Relaxed point defects in LiAg4F5 (I4)

Each is one defect in a periodic cell, named by the atoms that it adds and removes. Nearby atoms may have rearranged, and its site needn't be the most stable one. Unless it was free, the lattice is the bulk crystal's, which may come from another functional.

F in place of one Ag atom (Ag31F41Li8, charge -1, atomic moments summing to 1 μB), loosely relaxed in r2SCAN:
80
Lattice="-7.3907 7.3907 0 -7.3907 -7.3907 0 -7.3907 0 9.3517" pbc="T T T"
Li -7.4 0.019 0.043
F -1.786 0.777 0.135
F -8.307 5.637 0.143
Ag -6.025 -3.359 0.205
Ag -3.307 -1.331 0.209
F -13.019 -1.05 0.198
Ag -11.467 1.319 0.176
Ag -4.133 1.307 0.218
F -6.462 1.727 0.207
Ag -8.683 3.34 0.166
Ag -6.016 4.038 0.207
F -8.362 -1.642 0.266
Ag -10.664 -1.351 0.263
F -5.677 -0.935 0.283
F -9.111 1.045 0.329
F -11.033 -3.736 0.424
F -11.041 3.702 0.422
F -7.653 -4.097 1.808
Li -11.111 -3.656 2.368
Li -11.058 3.725 2.408
Ag -9.683 -7.062 2.542
Ag -12.496 -0.206 2.484
F -4.99 2.053 2.49
Ag -7.692 4.992 2.487
F -5.323 -2.642 2.564
F -12.673 -2.526 2.602
Ag -7.643 -2.184 2.579
F -9.951 -2.033 2.58
Ag -4.967 -0.332 2.605
Ag -9.822 0.415 2.607
F -11.823 1.957 2.595
Ag -7.145 2.333 2.595
F -9.286 2.836 2.626
F -10.042 5.468 2.582
F -14.797 -0.128 2.731
F -9.873 -4.927 2.895
F -7.434 -0.041 2.855
Li -14.751 0.062 4.647
Ag -11.384 -5.985 4.73
Ag -8.713 -4.129 4.723
Ag -13.436 -3.277 4.806
Ag -10.766 -1.306 4.766
F -13.868 1.815 4.837
Ag -13.443 4.028 4.818
F -8.495 -1.627 4.938
F -5.733 -1.104 4.899
Li -7.383 0.005 4.924
F -9.037 1.13 4.901
Ag -11.509 1.36 4.946
F -6.304 1.648 4.944
Ag -10.657 6.12 4.945
F -15.655 -1.809 4.952
F -13.034 -0.875 4.973
Ag -8.694 3.364 5.032
F -11.106 -3.622 5.103
F -16.474 0.835 5.064
F -11.065 3.745 5.072
Li -11.042 -3.69 7.022
F -11.87 -5.487 7.149
Ag -14.265 -5.015 7.129
Ag -9.778 0.308 7.093
Li -11.147 3.708 7.05
Ag -15.152 4.997 7.102
Ag -19.784 -0.381 7.174
F -7.399 -0.008 7.214
F -12.174 2.007 7.238
Ag -14.448 2.355 7.164
F -16.715 2.773 7.217
F -12.807 -2.785 7.254
F -17.442 -2.05 7.271
F -10.15 -1.963 7.265
Ag -12.426 -0.408 7.285
Ag -17.14 0.367 7.318
F -9.548 2.612 7.286
F -12.771 4.718 7.268
Ag -15.132 -2.366 7.351
F -14.777 -0.008 7.456
F -13.739 -5.804 9.321
Ag -16.1 -4.315 9.277
Li -14.744 7.348 9.326

Li in place of one F atom (Ag32F39Li9, charge +2), loosely relaxed in r2SCAN:
80
Lattice="-7.3907 7.3907 0 -7.3907 -7.3907 0 -7.3907 0 9.3517" pbc="T T T"
Li -7.295 0.06 0.005
Ag -6.015 4.265 0.147
Ag -8.678 -3.9 0.217
Ag -6.017 -3.219 0.233
Ag -10.709 -1.284 0.16
Ag -3.378 -1.25 0.225
F -5.584 -0.786 0.216
F -13.089 -0.566 0.216
Ag -4.102 1.426 0.156
F -6.448 1.917 0.246
F -11 3.785 0.193
F -8.551 5.717 0.18
F -7.8 -5.999 0.261
F -8.305 -1.656 0.272
Ag -8.608 3.336 0.302
F -11.08 -3.653 0.376
Li -13.376 1.269 0.4
F -8.857 0.969 0.463
F -12.423 1.949 1.808
Li -11.149 3.63 2.166
Li -11.146 -3.719 2.3
F -9.483 -4.774 2.449
Ag -2.326 0.348 2.384
F -12.89 -2.706 2.482
F -5.348 -2.695 2.535
F -10.005 5.343 2.523
Ag -7.723 -2.28 2.555
F -10.148 -2.015 2.556
Ag -5.028 -0.336 2.574
Ag -9.727 0.26 2.603
F -4.731 1.974 2.592
Ag -7.096 2.339 2.574
F -9.645 2.542 2.635
Ag -7.752 5.034 2.563
Ag -7.175 -4.978 2.661
Ag -12.413 -0.353 2.667
F -14.787 -0.011 2.733
F -7.357 0.043 2.931
Li -14.769 -0.025 4.651
F -13.555 1.592 4.732
Ag -11.348 -6.079 4.818
Ag -8.795 -3.991 4.84
Ag -10.808 -1.401 4.848
F -16.367 1.15 4.843
Ag -11.344 1.321 4.847
Ag -8.804 3.395 4.764
Ag -10.816 5.977 4.763
Ag -13.481 -3.459 4.872
F -8.44 -1.748 4.865
F -15.958 -1.598 4.931
F -13.215 -1.201 4.882
F -5.661 -1.092 4.921
Li -7.382 -0.026 4.893
Ag -13.462 3.984 4.905
F -9.082 1.069 5.045
F -6.224 1.662 5.103
F -11.111 3.651 5.172
F -11.14 -3.768 5.273
Ag -17.051 0.188 6.913
Ag -14.767 -5.078 7.073
Ag -12.463 -0.376 7.061
Ag -19.756 -0.3 7.096
Ag -14.494 2.305 7.13
Li -11.161 3.671 7.139
Ag -15.181 4.907 7.15
Li -11.072 -3.543 7.214
Ag -15.146 -2.385 7.154
F -10.093 -1.906 7.194
F -7.414 -0.136 7.19
F -12.246 1.97 7.222
F -12.857 -2.717 7.307
F -17.429 -2.095 7.327
Ag -9.826 0.325 7.306
F -16.815 2.629 7.31
F -12.813 4.759 7.29
F -14.791 -0.021 7.416
F -9.637 2.506 7.553
F -12.683 -5.501 8.134
Li -7.494 -0.322 9.06
Ag -18.21 1.426 9.113

Ag in place of one F atom (Ag33F39Li8, charge +2), loosely relaxed in r2SCAN:
80
Lattice="-7.3907 7.3907 0 -7.3907 -7.3907 0 -7.3907 0 9.3517" pbc="T T T"
Ag -11.015 1.389 0.148
Ag -8.676 -4.039 0.223
Ag -6.064 -3.045 0.219
F -8.214 -1.772 0.193
Ag -10.696 -1.333 0.187
Ag -3.315 -1.306 0.171
F -5.531 -0.756 0.234
F -13.234 -0.649 0.235
Ag -3.977 1.367 0.179
F -6.335 1.824 0.177
Ag -8.645 3.201 0.217
Ag -6.015 4.18 0.215
F -8.492 5.438 0.211
Ag -6.334 -5.708 0.268
F -8.839 0.913 0.318
F -1.309 0.998 0.271
F -11.164 3.728 0.306
F -11.028 -3.679 0.361
Li -11.097 -3.712 2.332
F -12.348 1.984 2.271
Li -11.138 3.72 2.289
F -12.787 -2.696 2.506
F -10.101 -1.942 2.503
Ag -2.347 0.357 2.481
Ag -7.026 2.339 2.491
F -9.591 2.559 2.546
F -10.04 5.359 2.535
F -9.41 -4.666 2.551
F -5.392 -2.636 2.556
Ag -7.749 -2.325 2.583
Ag -12.403 -0.381 2.58
Ag -5.016 -0.325 2.617
Ag -9.722 0.303 2.589
F -4.653 1.964 2.557
Ag -7.735 5.033 2.57
F -14.774 0.007 2.78
F -7.365 0.02 2.823
Ag -14.58 2.379 2.787
Li -14.79 -0.032 4.749
Ag -8.78 3.368 4.722
Ag -13.469 -3.376 4.83
Li -7.391 -0.007 4.766
Ag -11.393 1.35 4.754
Ag -10.781 6.04 4.794
Ag -11.401 -6.059 4.917
F -15.881 -1.695 4.903
F -8.484 -1.721 4.857
Ag -10.78 -1.359 4.893
F -13.137 -1.112 4.864
F -16.446 1.071 4.876
F -13.667 1.671 4.919
F -6.288 1.694 4.903
Ag -13.459 4.036 4.891
Ag -8.803 -4.035 4.982
F -5.738 -1.076 4.968
F -9.054 1.073 4.958
F -11.11 3.691 5.104
F -11.148 -3.723 5.196
Ag -14.574 -5.05 7.017
Ag -15.161 -2.369 7.113
Ag -12.414 -0.362 7.097
Ag -17.102 0.298 7.144
Li -11.097 3.679 7.083
Ag -15.148 4.964 7.103
Li -11.148 -3.681 7.182
F -10.03 -1.999 7.237
Ag -19.776 -0.389 7.176
Ag -9.79 0.391 7.209
F -12.015 1.922 7.212
Ag -14.391 2.326 7.191
F -12.817 -2.65 7.291
F -17.506 -1.941 7.279
F -7.415 -0.052 7.33
F -14.756 -0.017 7.335
F -16.916 2.547 7.323
F -9.387 2.723 7.317
F -12.818 4.677 7.31
F -12.35 -5.422 7.532
Li -15.043 6.937 9.15
Li -14.632 0.041 9.316
